Relaxed surfaces of InN42Ga17Na8 (Pm)

Miller indices refer to the conventional cell with roughly a = 5.2 Å, b = 3.2 Å, c = 49.2 Å, beta = 90.0°. A slab's termination, or an adsorbate's site, needn't be the most stable one. Unless it was free, the lattice is the bulk crystal's, which may come from another functional.

A (001) slab (17 Ga, 1 In, 42 N and 8 Na atoms), relaxed in r2SCAN with the first 53 atoms held:
68
Lattice="3.2416 0 0 0 5.2315 0 0 0 62.4968" pbc="T T F"
Ga 1.621 0.003 13.48
N 1.621 3.271 13.482
N 0 0.661 14.347
Ga 0 2.632 14.368
Ga 0 0.009 16.185
N 0 3.273 16.222
N 1.621 0.659 17.061
Ga 1.621 2.625 17.117
Ga 1.621 0.004 18.89
N 1.621 3.274 18.975
N 0 0.667 19.742
Ga 0 2.612 19.87
N 0 3.083 21.777
In 0 5.228 21.773
Ga 1.621 2.594 22.779
N 1.621 0.685 22.91
N 1.621 3.267 24.623
Ga 1.621 5.231 24.692
Ga 0 2.612 25.535
N 0 0.648 25.579
Ga 0 0.001 27.408
N 0 3.262 27.383
N 1.621 0.646 28.296
Ga 1.621 2.612 28.279
Ga 1.621 0.004 30.139
N 1.621 3.263 30.126
N 0 0.643 31.022
Ga 0 2.606 31
Ga 0 0.015 32.9
N 0 3.264 32.868
Ga 1.621 2.499 33.603
N 1.621 0.624 33.788
N 1.621 3.2 35.608
Na 0 5.037 35.85
N 1.621 2.298 36.379
N 1.621 1.381 37.082
N 0 4.048 38.526
N 0 3.11 39.228
Na 1.621 0.451 39.302
N 0 2.166 39.926
N 1.621 4.975 41.606
Na 0 1.425 42.266
N 1.621 4.028 42.295
N 1.621 3.082 42.985
N 0 0.641 44.59
Na 1.621 2.313 45.311
N 0 4.926 45.279
N 0 3.987 45.983
N 1.621 1.373 47.63
N 1.621 2.312 48.334
Na 0 4.929 48.299
N 1.621 3.258 49.023
N 0 0.469 50.628
N 0 3.866 7.452
N 0 4.817 8.104
N 0 0.542 8.824
Na 1.621 2.41 8.772
N 0 3.243 10.722
Ga 0 5.127 10.855
N 1.621 0.656 11.606
Ga 1.621 2.64 11.614
N 0 1.423 51.306
Na 1.621 4.054 51.354
N 0 2.376 51.985
N 1.621 4.733 53.764
Na 0 3.073 54.291
N 1.621 0.516 54.366
N 1.621 1.511 54.972
